Trigonal Zr5C from first principles

This crystal was built from Sc5C (R-3m; itself a constructed crystal) by replacing Sc by Zr.

How was it computed?
PBEsol: plane-wave DFT, gave the structure
PET-OMAD-S: machine-learned potential, relaxed for itself
r2SCAN: meta-GGA DFT, relaxed for itself

Computing times, on virtual CPUs of a shared AMD EPYC server
Method | k-points | One run
PBEsol | 12×12×12 | 75 s on 1 CPU
r2SCAN | 12×12×12 | 73 s on 1 CPU
PET-OMAD-S | n/a | under 1 s on 1 CPU
One run is the wall time to compute the 6-atom cell from scratch, at fixed geometry with those k-points, plus any analysis of its bands, orbitals and charges, which differs between methods.

The formation energy's elemental references include diamond-cubic C. The density of states is a broadened average over interpolated bands, and can be 20% or more from the value at the Fermi level itself.

What does the calculation predict?
Formation energy (eV/atom): PBEsol gives −0.307, PET-OMAD-S gives −0.300, r2SCAN gives −0.336
Volume per atom (Å³): PBEsol gives 19.67, PET-OMAD-S gives 19.69, r2SCAN gives 20.51
Bulk modulus (GPa): PBEsol gives 108, PET-OMAD-S gives 90, r2SCAN gives 102
Density of states at E_F (states/eV per atom): PBEsol gives 1.03, r2SCAN gives 1.02
Shear modulus (GPa): PBEsol gives 44, PET-OMAD-S gives 17, r2SCAN gives 42
Debye temperature from elasticity (K): PBEsol gives 320, PET-OMAD-S gives 204, r2SCAN gives 315
Highest phonon at Γ (cm⁻¹): PBEsol gives 593, PET-OMAD-S gives 597, r2SCAN gives 574

It has no band gap in PBEsol, and the states at the Fermi level are mainly Zr d.

What is known of its stability?
At 0 K, PBEsol finds no imaginary vibration at the zone centre.

Where are the atoms?
The crystal is trigonal (R-3m). Its primitive cell in fractional coordinates:
a, b, c = 3.237, 3.237, 13.142 Å; α, β, γ = 97.07°, 90°, 120°
C 0.5 0 0.5
Zr 0 0 0
Zr 0.8006 0.6011 0.4017
Zr 0.1994 0.3989 0.5983
Zr 0.6027 0.2054 0.8081
Zr 0.3973 0.7946 0.1919